Relaxed structures from a DFT study of the Σ13 (31-40)[0001] symmetric tilt grain boundary in hcp Ti

They can include metastable forms and reference structures, such as a clean host or a free molecule. Learned potentials proposed many of the starting structures, and made any amorphous part.

One form of the boundary (Ti76), relaxed in r2SCAN:
76
Lattice="4.6383 0 0 0 10.5849 0 0 0 26.9088" pbc="T T T"
Ti 3.479 5.278 0.192
Ti 1.16 0.842 0.257
Ti 3.479 2.442 0.907
Ti 1.16 8.532 1.082
Ti 3.479 10.173 1.541
Ti 1.16 5.705 1.822
Ti 3.479 7.345 2.281
Ti 1.16 2.851 2.457
Ti 3.479 4.451 3.107
Ti 1.16 0.015 3.172
Ti 3.479 1.655 3.633
Ti 1.16 7.746 3.852
Ti 3.479 9.33 4.474
Ti 1.16 4.893 4.772
Ti 3.479 6.553 5.048
Ti 1.16 2.053 5.114
Ti 1.16 9.896 6.125
Ti 3.479 3.565 6.197
Ti 3.479 0.834 6.326
Ti 1.16 7.138 6.526
Ti 3.479 8.683 7.625
Ti 1.16 1.986 7.698
Ti 1.16 4.63 7.793
Ti 3.479 5.957 7.79
Ti 3.479 0.665 9.028
Ti 1.16 9.922 9.025
Ti 1.16 7.278 9.12
Ti 3.479 3.391 9.193
Ti 1.16 1.846 10.292
Ti 3.479 6.126 10.492
Ti 3.479 8.857 10.621
Ti 1.16 4.603 10.693
Ti 1.16 7.345 11.704
Ti 3.479 1.261 11.77
Ti 1.16 10.185 12.046
Ti 3.479 4.038 12.344
Ti 1.16 2.453 12.967
Ti 3.479 6.947 13.185
Ti 1.16 5.307 13.646
Ti 3.479 9.743 13.711
Ti 1.16 8.143 14.361
Ti 3.479 2.053 14.537
Ti 1.16 0.412 14.996
Ti 3.479 4.88 15.277
Ti 1.16 3.24 15.736
Ti 3.479 7.734 15.911
Ti 1.16 6.134 16.561
Ti 3.479 10.57 16.626
Ti 1.16 8.93 17.087
Ti 3.479 2.839 17.306
Ti 1.16 1.254 17.928
Ti 3.479 5.692 18.226
Ti 1.16 4.031 18.502
Ti 3.479 8.532 18.568
Ti 3.479 0.689 19.579
Ti 1.16 7.02 19.652
Ti 1.16 9.751 19.781
Ti 3.479 3.447 19.98
Ti 1.16 1.902 21.08
Ti 1.16 4.627 21.244
Ti 3.479 5.955 21.248
Ti 3.479 8.599 21.152
Ti 3.479 0.663 22.479
Ti 1.16 9.92 22.483
Ti 3.479 3.306 22.575
Ti 1.16 7.194 22.647
Ti 3.479 8.739 23.746
Ti 1.16 4.459 23.946
Ti 1.16 1.728 24.075
Ti 3.479 5.982 24.148
Ti 3.479 3.239 25.159
Ti 1.16 9.324 25.225
Ti 3.479 0.4 25.501
Ti 1.16 6.547 25.798
Ti 3.479 8.132 26.421
Ti 1.16 3.638 26.639

One form of the boundary (Ti76), relaxed in r2SCAN:
76
Lattice="4.6383 0 0 0 10.5849 0 0 0 26.9088" pbc="T T T"
Ti 3.479 5.278 0.195
Ti 1.16 0.842 0.26
Ti 3.479 2.442 0.91
Ti 1.16 8.532 1.085
Ti 3.479 10.173 1.544
Ti 1.16 5.705 1.826
Ti 3.479 7.345 2.284
Ti 1.16 2.851 2.46
Ti 3.479 4.451 3.11
Ti 1.16 0.015 3.175
Ti 3.479 1.654 3.636
Ti 1.16 7.746 3.854
Ti 3.479 9.33 4.477
Ti 1.16 4.893 4.775
Ti 1.16 2.053 5.117
Ti 3.479 6.554 5.051
Ti 1.16 9.896 6.128
Ti 3.479 3.565 6.2
Ti 3.479 0.834 6.329
Ti 1.16 7.138 6.529
Ti 3.479 8.683 7.628
Ti 1.16 1.986 7.701
Ti 1.16 4.63 7.796
Ti 3.479 5.957 7.793
Ti 3.479 0.665 9.031
Ti 1.16 9.922 9.028
Ti 1.16 7.278 9.123
Ti 3.479 3.391 9.196
Ti 1.16 1.846 10.295
Ti 3.479 6.126 10.495
Ti 3.479 8.857 10.624
Ti 1.16 4.603 10.696
Ti 1.16 7.345 11.707
Ti 3.479 1.261 11.773
Ti 1.16 10.185 12.049
Ti 3.479 4.038 12.347
Ti 1.16 2.453 12.97
Ti 3.479 6.947 13.188
Ti 1.16 5.307 13.649
Ti 3.479 9.743 13.714
Ti 1.16 8.143 14.364
Ti 3.479 2.053 14.54
Ti 1.16 0.412 14.999
Ti 3.479 4.88 15.28
Ti 1.16 3.24 15.739
Ti 3.479 7.734 15.914
Ti 1.16 6.134 16.564
Ti 3.479 10.57 16.629
Ti 1.16 8.93 17.09
Ti 3.479 2.839 17.309
Ti 1.16 1.255 17.931
Ti 3.479 5.692 18.229
Ti 1.16 4.031 18.505
Ti 3.479 8.532 18.571
Ti 3.479 0.689 19.582
Ti 1.16 7.02 19.655
Ti 1.16 9.751 19.784
Ti 3.479 3.447 19.983
Ti 1.16 1.902 21.083
Ti 1.16 4.627 21.247
Ti 3.479 8.599 21.155
Ti 3.479 5.955 21.251
Ti 3.479 0.663 22.482
Ti 1.16 9.92 22.485
Ti 3.479 3.306 22.578
Ti 1.16 7.194 22.65
Ti 3.479 8.739 23.749
Ti 1.16 4.459 23.949
Ti 1.16 1.728 24.078
Ti 3.479 5.982 24.151
Ti 3.479 3.239 25.162
Ti 1.16 9.324 25.228
Ti 3.479 0.4 25.504
Ti 1.16 6.547 25.801
Ti 3.479 8.132 26.424
Ti 1.16 3.638 26.642

One form of the boundary (Ti76), relaxed in r2SCAN:
76
Lattice="4.6383 0 0 0 10.5849 0 0 0 26.9087" pbc="T T T"
Ti 3.479 4.88 0.053
Ti 1.16 0.412 0.334
Ti 3.479 2.053 0.793
Ti 1.16 8.143 0.968
Ti 3.479 9.743 1.618
Ti 1.16 5.307 1.683
Ti 3.479 6.947 2.144
Ti 1.16 2.453 2.363
Ti 3.479 4.038 2.985
Ti 1.16 10.186 3.283
Ti 3.479 1.261 3.559
Ti 1.16 7.346 3.625
Ti 1.16 4.603 4.636
Ti 3.479 8.858 4.709
Ti 3.479 6.126 4.838
Ti 1.16 1.846 5.037
Ti 3.479 3.391 6.137
Ti 1.16 7.279 6.209
Ti 3.479 0.665 6.301
Ti 1.16 9.922 6.305
Ti 1.16 4.63 7.536
Ti 3.479 5.958 7.539
Ti 1.16 1.986 7.631
Ti 3.479 8.683 7.704
Ti 1.16 7.138 8.803
Ti 3.479 0.834 9.003
Ti 3.479 3.565 9.132
Ti 1.16 9.896 9.205
Ti 1.16 2.053 10.216
Ti 3.479 6.554 10.282
Ti 1.16 4.893 10.558
Ti 3.479 9.33 10.855
Ti 1.16 7.746 11.478
Ti 3.479 1.654 11.696
Ti 1.16 0.015 12.157
Ti 3.479 4.451 12.223
Ti 1.16 2.851 12.873
Ti 3.479 7.345 13.048
Ti 1.16 5.705 13.507
Ti 3.479 10.173 13.788
Ti 1.16 8.532 14.247
Ti 3.479 2.442 14.422
Ti 1.16 0.842 15.072
Ti 3.479 5.277 15.138
Ti 1.16 3.638 15.599
Ti 3.479 8.131 15.817
Ti 1.16 6.547 16.44
Ti 3.479 0.399 16.738
Ti 1.16 9.324 17.013
Ti 3.479 3.239 17.079
Ti 3.479 5.981 18.09
Ti 1.16 1.727 18.163
Ti 1.16 4.459 18.292
Ti 3.479 8.739 18.492
Ti 1.16 7.194 19.591
Ti 3.479 3.306 19.664
Ti 3.479 0.663 19.759
Ti 1.16 9.92 19.756
Ti 1.16 4.627 20.994
Ti 3.479 5.955 20.991
Ti 3.479 8.599 21.086
Ti 1.16 1.902 21.159
Ti 3.479 3.447 22.258
Ti 1.16 9.751 22.457
Ti 1.16 7.02 22.586
Ti 3.479 0.689 22.659
Ti 1.16 4.031 23.736
Ti 3.479 8.532 23.67
Ti 3.479 5.692 24.012
Ti 1.16 1.254 24.31
Ti 3.479 2.839 24.932
Ti 1.16 8.93 25.151
Ti 3.479 10.57 25.612
Ti 1.16 6.134 25.677
Ti 3.479 7.734 26.327
Ti 1.16 3.24 26.502

The cleaved cell (Ti76, net moment 5.3 μB), relaxed in r2SCAN with forces of up to 0.30 eV/Å left:
76
Lattice="4.6383 0 0 0 10.5849 0 0 0 39.9088" pbc="T T F"
Ti 1.134 6.42 6.969
Ti 3.477 2.769 7.119
Ti 1.2 9.267 7.16
Ti 1.16 1.327 8.321
Ti 3.47 5.383 8.33
Ti 3.511 8.089 8.267
Ti 1.154 4.001 8.372
Ti 3.482 0.114 9.53
Ti 1.162 6.693 9.585
Ti 3.479 2.833 9.703
Ti 1.166 9.399 9.741
Ti 1.159 1.394 11.07
Ti 1.162 4.123 11.116
Ti 3.482 5.454 11.1
Ti 3.486 8.17 11.07
Ti 3.481 0.146 12.464
Ti 3.481 2.845 12.509
Ti 1.164 6.737 12.474
Ti 1.163 9.428 12.53
Ti 1.162 1.427 13.898
Ti 1.161 4.144 13.875
Ti 3.481 5.452 13.889
Ti 3.484 8.153 13.887
Ti 3.481 0.156 15.318
Ti 3.482 2.852 15.279
Ti 1.164 6.725 15.294
Ti 1.162 9.417 15.293
Ti 1.162 4.131 16.643
Ti 1.162 1.408 16.735
Ti 3.481 5.45 16.713
Ti 3.482 8.143 16.696
Ti 3.481 2.818 18.039
Ti 1.163 9.417 18.065
Ti 3.482 0.131 18.184
Ti 1.163 6.707 18.15
Ti 1.163 4.066 19.373
Ti 3.482 8.099 19.444
Ti 3.482 5.455 19.528
Ti 1.162 1.356 19.628
Ti 3.481 2.898 20.696
Ti 1.163 9.203 20.831
Ti 3.482 0.153 21.088
Ti 1.163 6.45 21.077
Ti 3.482 7.96 22.081
Ti 1.163 3.511 22.156
Ti 3.482 5.141 22.493
Ti 1.163 0.734 22.718
Ti 3.482 2.303 23.378
Ti 1.163 8.402 23.585
Ti 3.482 10.048 23.977
Ti 1.163 5.605 24.108
Ti 3.482 7.175 24.77
Ti 1.163 2.732 24.96
Ti 3.482 4.385 25.395
Ti 1.163 10.486 25.599
Ti 3.482 1.502 26.134
Ti 1.163 7.594 26.348
Ti 3.482 9.234 26.791
Ti 1.163 4.815 27.055
Ti 3.482 6.454 27.612
Ti 1.163 1.924 27.751
Ti 3.482 3.547 28.209
Ti 1.163 9.607 28.391
Ti 3.482 0.642 28.912
Ti 1.163 6.844 29.276
Ti 3.483 8.515 29.737
Ti 1.163 3.999 29.899
Ti 3.483 5.61 30.323
Ti 1.163 1.122 30.447
Ti 3.483 2.703 30.895
Ti 1.164 8.975 31.261
Ti 3.483 0.17 31.843
Ti 1.163 5.884 31.996
Ti 3.483 7.5 32.377
Ti 1.163 2.725 32.464
Ti 3.483 4.586 32.94

The cleaved cell (Ti76, net moment 5.7 μB), relaxed in r2SCAN under constraints:
76
Lattice="4.6383 0 0 0 10.5849 0 0 0 39.9088" pbc="T T F"
Ti 1.16 3.046 6.715
Ti 1.16 5.982 7.34
Ti 3.479 0.709 7.481
Ti 1.16 9.205 8.033
Ti 3.479 3.341 8.264
Ti 1.16 1.56 8.752
Ti 3.479 6.202 8.885
Ti 1.16 4.443 9.422
Ti 3.479 9.02 9.526
Ti 1.16 7.333 10.08
Ti 3.479 1.255 10.317
Ti 1.16 10.136 10.785
Ti 3.479 4.103 11.046
Ti 1.16 2.433 11.529
Ti 3.479 6.941 11.69
Ti 1.16 5.306 12.271
Ti 3.479 9.77 12.399
Ti 1.16 8.127 12.926
Ti 3.479 2.041 13.122
Ti 1.16 0.412 13.623
Ti 3.479 4.88 13.876
Ti 1.16 3.24 14.335
Ti 3.479 7.734 14.51
Ti 1.16 6.134 15.16
Ti 3.479 10.57 15.225
Ti 1.16 8.93 15.686
Ti 3.479 2.839 15.905
Ti 1.16 1.254 16.527
Ti 3.479 5.692 16.825
Ti 1.16 4.031 17.101
Ti 3.479 8.532 17.167
Ti 3.479 0.689 18.178
Ti 1.16 7.02 18.251
Ti 1.16 9.751 18.38
Ti 3.479 3.447 18.579
Ti 1.16 1.902 19.679
Ti 1.16 4.627 19.843
Ti 3.479 5.955 19.846
Ti 3.479 8.599 19.751
Ti 3.479 0.663 21.078
Ti 1.16 9.92 21.081
Ti 3.479 3.306 21.173
Ti 1.16 7.194 21.246
Ti 3.479 8.739 22.345
Ti 1.16 4.459 22.545
Ti 1.16 1.728 22.674
Ti 3.479 5.982 22.747
Ti 3.479 3.239 23.758
Ti 1.16 9.324 23.824
Ti 3.479 0.4 24.1
Ti 1.16 6.547 24.397
Ti 3.479 8.132 25.02
Ti 1.16 3.638 25.238
Ti 3.479 5.278 25.699
Ti 1.16 0.842 25.765
Ti 3.479 2.442 26.415
Ti 1.16 8.532 26.59
Ti 3.479 10.173 27.049
Ti 1.16 5.738 27.32
Ti 3.479 7.378 27.847
Ti 1.16 2.845 28.012
Ti 3.479 4.481 28.487
Ti 1.16 10.555 28.617
Ti 3.479 1.572 29.195
Ti 1.16 7.773 29.508
Ti 3.479 9.445 29.97
Ti 1.16 4.929 30.171
Ti 3.479 6.553 30.573
Ti 1.16 2.048 30.713
Ti 3.479 3.635 31.172
Ti 1.16 9.912 31.494
Ti 3.479 1.098 32.116
Ti 1.16 6.829 32.245
Ti 3.479 8.443 32.626
Ti 1.16 3.658 32.738
Ti 3.479 5.538 33.193

The cleaved cell (Ti76, net moment 4 μB), relaxed in r2SCAN under constraints:
76
Lattice="4.6383 0 0 0 10.5849 0 0 0 39.9088" pbc="T T F"
Ti 1.16 5.934 7.009
Ti 3.479 0.453 7.112
Ti 1.16 9.149 7.575
Ti 3.479 3.517 7.695
Ti 1.16 1.624 8.14
Ti 3.479 6.137 8.506
Ti 1.16 4.45 9.015
Ti 3.479 8.952 9.073
Ti 1.16 7.317 9.588
Ti 3.479 1.324 9.736
Ti 1.16 10.191 10.21
Ti 3.479 4.082 10.567
Ti 1.16 2.401 11.021
Ti 3.479 6.93 11.211
Ti 1.16 5.31 11.781
Ti 3.479 9.804 11.874
Ti 1.16 8.148 12.399
Ti 3.479 2.028 12.606
Ti 1.16 0.413 13.128
Ti 3.479 4.88 13.368
Ti 1.16 3.24 13.827
Ti 3.479 7.734 14.002
Ti 1.16 6.134 14.652
Ti 3.479 10.57 14.717
Ti 1.16 8.93 15.178
Ti 3.479 2.839 15.397
Ti 1.16 1.254 16.019
Ti 3.479 5.692 16.317
Ti 1.16 4.031 16.593
Ti 3.479 8.532 16.659
Ti 3.479 0.689 17.67
Ti 1.16 7.02 17.743
Ti 1.16 9.751 17.872
Ti 3.479 3.447 18.071
Ti 1.16 1.902 19.171
Ti 3.479 8.599 19.243
Ti 1.16 4.627 19.335
Ti 3.479 5.955 19.339
Ti 3.479 0.663 20.57
Ti 1.16 9.92 20.574
Ti 3.479 3.306 20.665
Ti 1.16 7.194 20.738
Ti 3.479 8.739 21.837
Ti 1.16 4.459 22.037
Ti 1.16 1.728 22.166
Ti 3.479 5.982 22.239
Ti 3.479 3.239 23.25
Ti 1.16 9.324 23.316
Ti 3.479 0.4 23.592
Ti 1.16 6.547 23.889
Ti 3.479 8.132 24.512
Ti 1.16 3.638 24.73
Ti 3.479 5.278 25.191
Ti 1.16 0.842 25.257
Ti 3.479 2.442 25.907
Ti 1.16 8.532 26.082
Ti 3.479 10.173 26.541
Ti 1.16 5.705 26.781
Ti 3.479 7.32 27.303
Ti 1.16 2.855 27.51
Ti 3.479 4.511 28.034
Ti 1.16 0.018 28.127
Ti 3.479 1.637 28.698
Ti 1.16 7.694 28.888
Ti 3.479 9.374 29.341
Ti 1.16 4.898 29.699
Ti 3.479 6.617 30.173
Ti 1.16 2.024 30.321
Ti 3.479 3.66 30.836
Ti 1.16 9.742 30.894
Ti 3.479 0.844 31.403
Ti 1.16 6.916 31.769
Ti 3.479 8.809 32.214
Ti 1.16 3.856 32.334
Ti 3.479 5.746 32.797
Ti 1.16 0.641 32.9

One form of the boundary (Ti76, net moment 0.6 μB), relaxed in r2SCAN:
76
Lattice="4.6383 0 0 0 10.5849 0 0 0 26.8933" pbc="T T T"
Ti 3.479 5.267 0.193
Ti 1.16 0.837 0.256
Ti 3.479 2.436 0.913
Ti 1.16 8.541 1.088
Ti 3.479 10.174 1.548
Ti 1.16 5.703 1.819
Ti 3.479 7.337 2.278
Ti 1.16 2.856 2.453
Ti 3.479 4.456 3.111
Ti 1.16 0.025 3.173
Ti 3.479 1.662 3.647
Ti 1.16 7.747 3.844
Ti 3.479 9.326 4.459
Ti 1.16 4.906 4.77
Ti 1.16 2.096 5.117
Ti 3.479 6.56 5.053
Ti 1.16 9.903 6.108
Ti 3.479 3.6 6.203
Ti 3.479 0.844 6.336
Ti 1.16 7.166 6.525
Ti 3.479 8.706 7.614
Ti 1.16 2.034 7.702
Ti 1.16 4.651 7.798
Ti 3.479 5.986 7.807
Ti 3.479 0.694 9.006
Ti 1.16 9.943 9.015
Ti 1.16 7.326 9.11
Ti 3.479 3.414 9.199
Ti 1.16 1.873 10.288
Ti 3.479 6.136 10.477
Ti 3.479 8.892 10.61
Ti 1.16 4.611 10.705
Ti 1.16 7.388 11.696
Ti 3.479 1.268 11.76
Ti 1.16 10.198 12.043
Ti 3.479 4.034 12.354
Ti 1.16 2.455 12.969
Ti 3.479 6.954 13.166
Ti 1.16 5.318 13.64
Ti 3.479 9.748 13.702
Ti 1.16 8.149 14.36
Ti 3.479 2.044 14.535
Ti 1.16 0.41 14.994
Ti 3.479 4.882 15.265
Ti 1.16 3.248 15.725
Ti 3.479 7.729 15.9
Ti 1.16 6.129 16.557
Ti 3.479 10.56 16.62
Ti 1.16 8.923 17.094
Ti 3.479 2.838 17.29
Ti 1.16 1.259 17.906
Ti 3.479 5.679 18.216
Ti 1.16 4.025 18.5
Ti 3.479 8.489 18.563
Ti 3.479 0.682 19.554
Ti 1.16 6.985 19.65
Ti 1.16 9.741 19.783
Ti 3.479 3.419 19.971
Ti 1.16 1.879 21.06
Ti 3.479 8.551 21.149
Ti 3.479 5.934 21.244
Ti 1.16 4.599 21.254
Ti 3.479 0.642 22.462
Ti 1.16 9.891 22.453
Ti 3.479 3.259 22.557
Ti 1.16 7.171 22.646
Ti 3.479 8.712 23.735
Ti 1.16 4.449 23.923
Ti 1.16 1.693 24.056
Ti 3.479 5.974 24.152
Ti 3.479 3.196 25.143
Ti 1.16 9.317 25.206
Ti 3.479 0.387 25.49
Ti 1.16 6.551 25.801
Ti 3.479 8.13 26.416
Ti 1.16 3.63 26.613

The cleaved cell (Ti76, net moment 5.2 μB), relaxed in r2SCAN:
76
Lattice="4.6383 0 0 0 10.5849 0 0 0 39.8933" pbc="T T F"
Ti 1.163 6.618 7.007
Ti 3.482 2.978 7.084
Ti 1.163 9.614 7.148
Ti 3.482 8.341 8.239
Ti 1.163 1.597 8.315
Ti 1.163 4.23 8.356
Ti 3.482 5.596 8.353
Ti 3.482 0.373 9.503
Ti 1.163 6.923 9.592
Ti 3.482 3.105 9.73
Ti 1.163 9.639 9.715
Ti 3.482 8.384 11.017
Ti 1.163 1.653 11.054
Ti 1.163 4.371 11.136
Ti 3.482 5.658 11.14
Ti 3.482 0.367 12.419
Ti 3.482 3.069 12.521
Ti 1.163 6.943 12.491
Ti 1.163 9.647 12.474
Ti 3.482 8.356 13.839
Ti 1.163 1.64 13.873
Ti 1.163 4.349 13.898
Ti 3.482 5.665 13.944
Ti 1.163 9.627 15.217
Ti 3.482 0.366 15.269
Ti 3.482 3.06 15.295
Ti 1.163 6.921 15.33
Ti 3.482 8.321 16.615
Ti 1.163 1.619 16.726
Ti 1.163 4.339 16.662
Ti 3.482 5.633 16.79
Ti 1.163 9.561 17.95
Ti 3.482 3.003 18.036
Ti 3.482 0.365 18.096
Ti 1.163 6.861 18.233
Ti 3.482 8.404 19.278
Ti 1.163 4.117 19.419
Ti 1.163 1.359 19.653
Ti 3.482 5.646 19.68
Ti 3.482 2.873 20.669
Ti 1.163 9.015 20.747
Ti 3.482 0.066 21.076
Ti 1.163 6.227 21.305
Ti 3.482 7.791 21.952
Ti 1.163 3.308 22.165
Ti 3.482 4.955 22.571
Ti 1.163 0.526 22.705
Ti 3.482 2.109 23.36
Ti 1.163 8.212 23.537
Ti 3.482 9.863 23.954
Ti 1.163 5.378 24.189
Ti 3.482 6.989 24.717
Ti 1.163 2.52 24.958
Ti 3.482 4.175 25.423
Ti 1.163 10.275 25.609
Ti 3.482 1.308 26.129
Ti 1.163 7.383 26.328
Ti 3.482 9.019 26.779
Ti 1.163 4.577 27.098
Ti 3.482 6.243 27.555
Ti 1.163 1.707 27.756
Ti 3.482 3.337 28.233
Ti 1.163 9.373 28.392
Ti 3.482 0.437 28.87
Ti 1.163 6.613 29.224
Ti 3.482 8.315 29.715
Ti 1.163 3.72 29.982
Ti 3.482 5.434 30.29
Ti 1.163 0.798 30.427
Ti 3.482 2.436 30.926
Ti 1.163 8.602 31.313
Ti 3.482 10.482 31.783
Ti 1.163 5.572 31.98
Ti 3.482 7.32 32.36
Ti 1.163 2.237 32.544
Ti 3.482 4.309 32.886

The cleaved cell (Ti76, net moment 7.3 μB), relaxed in r2SCAN:
76
Lattice="4.6383 0 0 0 10.5849 0 0 0 39.8933" pbc="T T F"
Ti 1.163 4.933 6.843
Ti 3.482 9.903 7.256
Ti 1.163 7.907 7.543
Ti 3.482 2.61 7.721
Ti 1.163 0.813 8.194
Ti 3.482 5.467 8.325
Ti 1.163 3.648 9.017
Ti 3.482 8.136 9.221
Ti 1.163 6.463 9.686
Ti 3.482 0.503 9.773
Ti 1.163 9.401 10.193
Ti 3.482 3.322 10.554
Ti 1.163 1.605 10.998
Ti 3.482 6.075 11.273
Ti 1.163 4.455 11.82
Ti 3.482 8.993 11.914
Ti 1.163 7.356 12.407
Ti 3.482 1.254 12.62
Ti 1.163 10.193 13.148
Ti 3.482 4.071 13.418
Ti 1.163 2.418 13.849
Ti 3.482 6.937 14.026
Ti 1.163 5.326 14.6
Ti 3.482 9.784 14.793
Ti 1.163 8.135 15.24
Ti 3.482 2.006 15.435
Ti 1.163 0.432 16.075
Ti 3.482 4.889 16.217
Ti 1.163 3.236 16.612
Ti 3.482 7.709 16.807
Ti 1.163 6.143 17.494
Ti 3.482 10.547 17.69
Ti 1.163 8.923 18.031
Ti 3.482 2.79 18.12
Ti 1.163 1.27 19.101
Ti 3.482 5.557 19.117
Ti 1.163 4.024 19.38
Ti 3.482 8.3 19.489
Ti 1.163 6.761 20.575
Ti 3.482 0.273 20.651
Ti 3.482 2.922 20.76
Ti 1.163 9.474 20.815
Ti 1.163 1.529 22.032
Ti 3.482 5.533 22.019
Ti 3.482 8.215 22.147
Ti 1.163 4.235 22.152
Ti 3.482 0.267 23.458
Ti 3.482 2.968 23.514
Ti 1.163 6.806 23.469
Ti 1.163 9.53 23.542
Ti 1.163 1.557 24.878
Ti 1.163 4.248 24.948
Ti 3.482 5.551 24.887
Ti 3.482 8.24 24.907
Ti 3.482 0.27 26.249
Ti 3.482 2.977 26.332
Ti 1.163 6.837 26.31
Ti 1.163 9.55 26.286
Ti 1.163 1.556 27.681
Ti 1.163 4.249 27.742
Ti 3.482 5.579 27.714
Ti 3.482 8.27 27.693
Ti 3.482 0.245 29.028
Ti 1.163 9.592 29.045
Ti 3.482 2.976 29.179
Ti 1.163 6.859 29.166
Ti 1.163 1.484 30.516
Ti 1.163 4.203 30.528
Ti 3.482 5.638 30.515
Ti 3.482 8.356 30.519
Ti 3.482 0.358 31.872
Ti 3.482 3.165 31.894
Ti 1.163 6.683 31.887
Ti 1.163 9.487 31.882
Ti 1.163 1.657 33.048
Ti 3.482 8.189 33.051

The cleaved cell (Ti76, net moment 3.7 μB), relaxed in r2SCAN under constraints:
76
Lattice="4.6383 0 0 0 10.5849 0 0 0 39.8933" pbc="T T F"
Ti 1.16 3.053 6.707
Ti 1.16 5.987 7.329
Ti 3.479 0.716 7.474
Ti 1.16 9.21 8.023
Ti 3.479 3.35 8.253
Ti 1.16 1.569 8.746
Ti 3.479 6.211 8.871
Ti 1.16 4.453 9.415
Ti 3.479 9.026 9.515
Ti 1.16 7.342 10.069
Ti 3.479 1.258 10.31
Ti 1.16 10.141 10.778
Ti 3.479 4.105 11.038
Ti 1.16 2.436 11.523
Ti 3.479 6.946 11.677
Ti 1.16 5.314 12.264
Ti 3.479 9.77 12.389
Ti 1.16 8.129 12.921
Ti 3.479 2.038 13.116
Ti 1.16 0.41 13.617
Ti 3.479 4.882 13.864
Ti 1.16 3.248 14.323
Ti 3.479 7.729 14.498
Ti 1.16 6.129 15.156
Ti 3.479 10.56 15.219
Ti 1.16 8.923 15.692
Ti 3.479 2.838 15.889
Ti 1.16 1.259 16.504
Ti 3.479 5.679 16.815
Ti 1.16 4.025 17.099
Ti 3.479 8.489 17.162
Ti 3.479 0.682 18.153
Ti 1.16 6.985 18.248
Ti 1.16 9.741 18.382
Ti 3.479 3.419 18.57
Ti 1.16 1.879 19.659
Ti 3.479 8.551 19.748
Ti 3.479 5.934 19.843
Ti 1.16 4.599 19.852
Ti 3.479 0.642 21.06
Ti 1.16 9.891 21.051
Ti 3.479 3.259 21.156
Ti 1.16 7.171 21.244
Ti 3.479 8.712 22.334
Ti 1.16 4.449 22.522
Ti 1.16 1.693 22.655
Ti 3.479 5.974 22.751
Ti 3.479 3.196 23.742
Ti 1.16 9.317 23.805
Ti 3.479 0.387 24.088
Ti 1.16 6.551 24.399
Ti 3.479 8.13 25.015
Ti 1.16 3.63 25.211
Ti 1.16 0.837 25.747
Ti 3.479 5.267 25.685
Ti 3.479 2.436 26.405
Ti 1.16 8.541 26.58
Ti 3.479 10.174 27.039
Ti 1.16 5.733 27.303
Ti 3.479 7.371 27.834
Ti 1.16 2.85 27.995
Ti 3.479 4.485 28.48
Ti 1.16 10.56 28.598
Ti 3.479 1.572 29.185
Ti 1.16 7.778 29.489
Ti 3.479 9.456 29.934
Ti 1.16 4.928 30.16
Ti 3.479 6.567 30.575
Ti 1.16 2.04 30.693
Ti 3.479 3.634 31.165
Ti 1.16 9.899 31.47
Ti 3.479 1.112 32.126
Ti 1.16 6.825 32.235
Ti 3.479 8.515 32.602
Ti 1.16 3.613 32.731
Ti 3.479 5.517 33.186

The cleaved cell (Ti76, net moment 8.5 μB), relaxed in r2SCAN under constraints:
76
Lattice="4.6383 0 0 0 10.5849 0 0 0 39.8933" pbc="T T F"
Ti 1.16 4.923 6.818
Ti 3.479 9.91 7.241
Ti 1.16 7.896 7.511
Ti 3.479 2.611 7.693
Ti 1.16 0.827 8.173
Ti 3.479 5.455 8.304
Ti 1.16 3.646 8.997
Ti 3.479 8.126 9.187
Ti 1.16 6.46 9.663
Ti 3.479 0.501 9.755
Ti 1.16 9.394 10.148
Ti 3.479 3.318 10.532
Ti 1.16 1.606 10.984
Ti 3.479 6.069 11.249
Ti 1.16 4.454 11.796
Ti 3.479 8.992 11.867
Ti 1.16 7.356 12.382
Ti 3.479 1.254 12.62
Ti 1.16 10.177 13.089
Ti 3.479 4.069 13.389
Ti 1.16 2.431 13.836
Ti 3.479 6.937 14.007
Ti 1.16 5.321 14.569
Ti 3.479 9.775 14.727
Ti 1.16 8.132 15.226
Ti 3.479 2.018 15.447
Ti 1.16 0.407 15.953
Ti 3.479 4.882 16.186
Ti 1.16 3.248 16.645
Ti 3.479 7.729 16.82
Ti 1.16 6.129 17.478
Ti 3.479 10.56 17.54
Ti 1.16 8.923 18.014
Ti 3.479 2.838 18.21
Ti 1.16 1.259 18.826
Ti 3.479 5.679 19.137
Ti 1.16 4.025 19.42
Ti 3.479 8.489 19.483
Ti 3.479 0.682 20.475
Ti 1.16 6.985 20.57
Ti 1.16 9.741 20.703
Ti 3.479 3.419 20.891
Ti 1.16 1.879 21.981
Ti 3.479 8.551 22.069
Ti 1.16 4.599 22.174
Ti 3.479 5.934 22.165
Ti 3.479 0.642 23.382
Ti 1.16 9.891 23.373
Ti 3.479 3.259 23.477
Ti 1.16 7.171 23.566
Ti 3.479 8.712 24.655
Ti 1.16 4.449 24.843
Ti 1.16 1.693 24.977
Ti 3.479 5.974 25.072
Ti 3.479 3.196 26.063
Ti 1.16 9.317 26.126
Ti 3.479 0.387 26.41
Ti 1.16 6.551 26.721
Ti 3.479 8.13 27.336
Ti 1.16 3.63 27.533
Ti 3.479 5.267 28.006
Ti 1.16 0.837 28.069
Ti 3.479 2.436 28.727
Ti 1.16 8.541 28.902
Ti 3.479 10.174 29.361
Ti 1.16 5.735 29.695
Ti 3.479 7.402 30.149
Ti 1.16 2.81 30.271
Ti 3.479 4.492 30.735
Ti 1.16 10.576 30.887
Ti 3.479 1.793 31.614
Ti 1.16 7.728 31.719
Ti 3.479 9.511 32.195
Ti 1.16 4.29 32.403
Ti 3.479 6.268 32.707
Ti 1.16 1.265 33.075
